Relaxed structures from a DFT study of these cases:
- interstitial C in Pd (Fm-3m)
- a neutral Pd vacancy in Pd (Fm-3m)
- C trapped at a vacancy in Pd (Fm-3m)
- C migration by the interstitial mechanism in Pd (Fm-3m)

They can include metastable forms, forms that only their symmetry keeps from distorting, and reference structures, such as a clean host or a free molecule. Many lattices were held, and may come from another functional. Learned potentials proposed many of the starting structures, and made any amorphous part.

A supercell (1 C and 108 Pd atoms), relaxed in r2SCAN:
109
Lattice="0 -11.7444 0 -11.7444 0 0 0 0 -11.7444" pbc="T T T"
C -9.785 -9.787 -9.788
Pd -7.771 -9.787 -9.787
Pd -3.915 -9.788 -9.787
Pd -0.058 -9.787 -9.786
Pd -9.787 -7.771 -9.787
Pd -5.859 -7.816 -9.787
Pd -1.971 -7.816 -9.787
Pd -7.815 -5.86 -9.787
Pd -3.915 -5.862 -9.787
Pd -0.014 -5.86 -9.787
Pd -9.787 -3.916 -9.787
Pd -5.862 -3.915 -9.787
Pd -1.968 -3.915 -9.787
Pd -7.815 -1.971 -9.787
Pd -3.914 -1.968 -9.787
Pd -0.014 -1.971 -9.787
Pd -9.787 -0.059 -9.787
Pd -5.858 -0.015 -9.787
Pd -1.97 -0.015 -9.787
Pd -9.787 -9.787 -7.771
Pd -5.858 -9.788 -7.815
Pd -1.971 -9.788 -7.815
Pd -7.802 -7.802 -7.801
Pd -3.915 -7.827 -7.826
Pd -0.028 -7.802 -7.801
Pd -9.787 -5.86 -7.815
Pd -5.862 -5.863 -7.825
Pd -1.967 -5.863 -7.825
Pd -7.826 -3.916 -7.827
Pd -3.915 -3.916 -7.823
Pd -0.003 -3.915 -7.826
Pd -9.787 -1.972 -7.815
Pd -5.862 -1.968 -7.825
Pd -1.967 -1.968 -7.825
Pd -7.801 -0.029 -7.801
Pd -3.915 -0.004 -7.826
Pd -0.028 -0.029 -7.801
Pd -7.815 -9.788 -5.859
Pd -3.914 -9.788 -5.862
Pd -0.014 -9.788 -5.859
Pd -9.787 -7.816 -5.859
Pd -5.862 -7.825 -5.862
Pd -1.967 -7.825 -5.863
Pd -7.825 -5.863 -5.862
Pd -3.915 -5.869 -5.869
Pd -0.005 -5.863 -5.862
Pd -9.787 -3.915 -5.862
Pd -5.868 -3.916 -5.869
Pd -1.961 -3.916 -5.868
Pd -7.825 -1.968 -5.862
Pd -3.915 -1.962 -5.868
Pd -0.005 -1.968 -5.862
Pd -9.787 -0.015 -5.859
Pd -5.862 -0.006 -5.862
Pd -1.967 -0.006 -5.862
Pd -9.787 -9.788 -3.915
Pd -5.861 -9.788 -3.915
Pd -1.968 -9.788 -3.915
Pd -7.826 -7.827 -3.915
Pd -3.915 -7.823 -3.915
Pd -0.003 -7.827 -3.915
Pd -9.787 -5.862 -3.915
Pd -5.868 -5.869 -3.915
Pd -1.961 -5.869 -3.915
Pd -7.822 -3.916 -3.915
Pd -3.915 -3.916 -3.915
Pd -0.007 -3.915 -3.915
Pd -9.787 -1.968 -3.915
Pd -5.868 -1.962 -3.915
Pd -1.961 -1.962 -3.915
Pd -7.826 -0.004 -3.915
Pd -3.915 -0.008 -3.915
Pd -0.003 -0.004 -3.915
Pd -7.815 -9.788 -1.971
Pd -3.915 -9.788 -1.968
Pd -0.014 -9.788 -1.97
Pd -9.787 -7.816 -1.971
Pd -5.862 -7.825 -1.967
Pd -1.967 -7.826 -1.967
Pd -7.825 -5.863 -1.968
Pd -3.914 -5.869 -1.961
Pd -0.005 -5.863 -1.967
Pd -9.787 -3.915 -1.968
Pd -5.868 -3.916 -1.962
Pd -1.961 -3.916 -1.961
Pd -7.824 -1.968 -1.967
Pd -3.914 -1.962 -1.961
Pd -0.005 -1.968 -1.967
Pd -9.787 -0.015 -1.97
Pd -5.862 -0.006 -1.967
Pd -1.967 -0.006 -1.967
Pd -9.786 -9.788 -0.058
Pd -5.859 -9.788 -0.014
Pd -1.971 -9.788 -0.014
Pd -7.802 -7.802 -0.028
Pd -3.915 -7.827 -0.003
Pd -0.028 -7.803 -0.028
Pd -9.787 -5.859 -0.014
Pd -5.862 -5.863 -0.005
Pd -1.967 -5.863 -0.005
Pd -7.826 -3.915 -0.003
Pd -3.915 -3.915 -0.007
Pd -0.003 -3.915 -0.003
Pd -9.787 -1.971 -0.014
Pd -5.862 -1.968 -0.005
Pd -1.967 -1.968 -0.005
Pd -7.801 -0.029 -0.028
Pd -3.915 -0.004 -0.003
Pd -0.028 -0.028 -0.028

A supercell (107 Pd atoms), relaxed in r2SCAN:
107
Lattice="0 -11.7444 0 -11.7444 0 0 0 0 -11.7444" pbc="T T T"
Pd -7.844 -9.798 -9.797
Pd -3.902 -9.798 -9.798
Pd -0.001 -9.825 -9.823
Pd -9.797 -7.843 -9.797
Pd -5.873 -7.835 -9.788
Pd -1.948 -7.844 -9.798
Pd -7.835 -5.872 -9.788
Pd -3.91 -5.873 -9.789
Pd -0.001 -5.873 -9.788
Pd -9.798 -3.902 -9.797
Pd -5.872 -3.91 -9.789
Pd -1.948 -3.902 -9.798
Pd -7.844 -1.948 -9.798
Pd -3.902 -1.948 -9.797
Pd 0 -1.92 -9.825
Pd -9.826 -0.001 -9.826
Pd -5.873 -0.001 -9.788
Pd -1.919 -0.001 -9.825
Pd -9.797 -9.798 -7.843
Pd -5.873 -9.789 -7.835
Pd -1.948 -9.798 -7.843
Pd -7.836 -7.836 -7.836
Pd -3.909 -7.837 -7.836
Pd -0.001 -7.833 -7.832
Pd -9.789 -5.873 -7.835
Pd -5.872 -5.873 -7.832
Pd -1.957 -5.873 -7.835
Pd -7.836 -3.909 -7.836
Pd -3.909 -3.909 -7.836
Pd -0.001 -3.913 -7.833
Pd -5.873 -1.957 -7.835
Pd -9.797 -1.948 -7.844
Pd -1.948 -1.948 -7.844
Pd -7.833 -0.001 -7.833
Pd -3.913 -0.001 -7.833
Pd 0 0 -7.834
Pd -7.835 -9.789 -5.872
Pd -3.91 -9.789 -5.872
Pd 0 -9.788 -5.873
Pd -9.789 -7.835 -5.872
Pd -5.872 -7.832 -5.872
Pd -1.957 -7.835 -5.872
Pd -7.832 -5.873 -5.872
Pd -3.913 -5.873 -5.872
Pd -0.001 -5.872 -5.872
Pd -9.789 -3.91 -5.873
Pd -5.872 -3.914 -5.872
Pd -1.957 -3.91 -5.872
Pd -7.835 -1.958 -5.873
Pd -3.91 -1.957 -5.872
Pd -0.001 -1.957 -5.873
Pd -9.788 -0.001 -5.873
Pd -5.873 -0.001 -5.872
Pd -1.957 -0.001 -5.873
Pd -9.797 -9.798 -3.902
Pd -5.872 -9.789 -3.91
Pd -1.948 -9.797 -3.902
Pd -7.836 -7.837 -3.909
Pd -3.909 -7.837 -3.908
Pd -0.001 -7.833 -3.913
Pd -9.789 -5.873 -3.91
Pd -5.872 -5.872 -3.913
Pd -1.957 -5.873 -3.909
Pd -7.836 -3.909 -3.908
Pd -3.908 -3.909 -3.908
Pd -0.001 -3.913 -3.912
Pd -5.873 -1.957 -3.91
Pd -9.797 -1.948 -3.902
Pd -1.947 -1.948 -3.901
Pd -7.833 -0.001 -3.912
Pd -3.913 -0.001 -3.912
Pd 0 -0.001 -3.912
Pd -5.873 -7.835 -1.957
Pd -7.835 -5.873 -1.957
Pd -3.91 -5.873 -1.956
Pd -0.001 -5.873 -1.957
Pd -5.872 -3.91 -1.956
Pd -5.873 -0.001 -1.957
Pd -7.844 -9.798 -1.947
Pd -3.902 -9.798 -1.948
Pd 0 -9.825 -1.922
Pd -9.797 -7.844 -1.948
Pd -1.948 -7.845 -1.947
Pd -9.797 -3.902 -1.948
Pd -1.948 -3.901 -1.947
Pd -7.845 -1.948 -1.947
Pd -3.901 -1.948 -1.947
Pd 0 -1.92 -1.921
Pd -9.826 -0.001 -1.92
Pd -1.918 0 -1.92
Pd -9.827 -9.825 -0.001
Pd -5.873 -9.789 0
Pd -1.917 -9.827 0.001
Pd -7.833 -7.833 0
Pd -3.913 -7.834 0
Pd 0 -7.834 0
Pd -9.788 -5.873 0
Pd -5.873 -5.873 0
Pd -1.957 -5.873 -0.001
Pd -7.833 -3.913 -0.001
Pd -3.913 -3.913 0
Pd 0 -3.912 -0.001
Pd -5.873 -1.957 0
Pd -9.826 -1.92 0
Pd -1.919 -1.92 0.001
Pd -7.835 0 0
Pd -3.911 -0.001 0

A supercell (1 C and 107 Pd atoms), relaxed in r2SCAN:
108
Lattice="0 -11.7444 0 -11.7444 0 0 0 0 -11.7444" pbc="T T T"
Pd -7.828 -9.784 -9.798
Pd -3.918 -9.784 -9.798
Pd 0 -9.777 -9.847
Pd -9.783 -7.828 -9.798
Pd -5.873 -7.825 -9.786
Pd -1.961 -7.828 -9.798
Pd -7.824 -5.873 -9.785
Pd -3.92 -5.873 -9.786
Pd 0 -5.873 -9.791
Pd -9.783 -3.918 -9.798
Pd -5.872 -3.921 -9.786
Pd -1.962 -3.918 -9.798
Pd -7.827 -1.962 -9.798
Pd -3.917 -1.962 -9.798
Pd 0 -1.97 -9.847
Pd -9.775 -0.001 -9.847
Pd -5.872 -0.001 -9.791
Pd -1.97 0 -9.848
C -0.002 -0.002 -9.687
Pd -9.769 -9.77 -7.817
Pd -5.872 -9.792 -7.831
Pd -1.975 -9.77 -7.818
Pd -7.827 -7.827 -7.83
Pd -3.918 -7.827 -7.831
Pd 0 -7.831 -7.828
Pd -9.791 -5.873 -7.831
Pd -5.872 -5.873 -7.823
Pd -1.953 -5.873 -7.831
Pd -7.827 -3.919 -7.83
Pd -3.918 -3.919 -7.83
Pd 0 -3.915 -7.828
Pd -9.769 -1.976 -7.817
Pd -5.872 -1.954 -7.831
Pd -1.975 -1.976 -7.817
Pd -7.83 -0.001 -7.828
Pd -3.915 -0.001 -7.828
Pd 0 0 -7.734
Pd -7.827 -9.786 -5.863
Pd -3.918 -9.786 -5.863
Pd -9.786 -7.827 -5.863
Pd -5.872 -7.831 -5.87
Pd -1.959 -7.827 -5.863
Pd -7.83 -5.873 -5.87
Pd -3.915 -5.873 -5.87
Pd 0 -5.873 -5.861
Pd -9.786 -3.919 -5.863
Pd -5.872 -3.916 -5.87
Pd -1.959 -3.918 -5.863
Pd -7.827 -1.96 -5.863
Pd -3.918 -1.96 -5.863
Pd 0 -1.977 -5.85
Pd -5.872 -0.001 -5.861
Pd -1.976 -0.001 -5.85
Pd 0 -9.769 -5.85
Pd -9.768 -0.001 -5.849
Pd -9.795 -9.796 -3.894
Pd -5.872 -9.784 -3.913
Pd -1.95 -9.796 -3.894
Pd -7.833 -7.834 -3.911
Pd -3.912 -7.834 -3.911
Pd 0 -7.828 -3.903
Pd -9.783 -5.873 -3.913
Pd -5.872 -5.873 -3.917
Pd -1.962 -5.873 -3.913
Pd -7.833 -3.913 -3.911
Pd -3.912 -3.913 -3.911
Pd 0 -3.918 -3.904
Pd -9.795 -1.951 -3.895
Pd -5.872 -1.962 -3.913
Pd -1.95 -1.95 -3.895
Pd -7.827 -0.001 -3.903
Pd -3.918 -0.001 -3.903
Pd 0 -0.001 -3.904
Pd -7.832 -9.792 -1.958
Pd -3.913 -9.792 -1.958
Pd -9.792 -7.832 -1.958
Pd -5.872 -7.831 -1.963
Pd -1.953 -7.832 -1.958
Pd -7.83 -5.873 -1.963
Pd -3.915 -5.873 -1.963
Pd 0 -5.873 -1.97
Pd -9.791 -3.914 -1.959
Pd -5.872 -3.915 -1.963
Pd -1.953 -3.914 -1.958
Pd -7.832 -1.954 -1.958
Pd -3.913 -1.954 -1.958
Pd -5.873 -0.001 -1.969
Pd 0 -9.822 -1.918
Pd 0 -1.924 -1.919
Pd -9.821 -0.001 -1.918
Pd -1.923 -0.001 -1.918
Pd -9.786 -9.786 -0.029
Pd -5.872 -9.784 -0.004
Pd -1.959 -9.786 -0.028
Pd -7.821 -7.822 -0.006
Pd -3.924 -7.822 -0.006
Pd 0 -7.82 -0.017
Pd -9.783 -5.873 -0.004
Pd -5.872 -5.873 -0.006
Pd -1.962 -5.873 -0.004
Pd -7.821 -3.925 -0.006
Pd -3.924 -3.925 -0.006
Pd 0 -3.926 -0.018
Pd -9.786 -1.96 -0.028
Pd -5.872 -1.962 -0.005
Pd -1.959 -1.96 -0.029
Pd -7.82 -0.001 -0.017
Pd -3.925 -0.001 -0.018
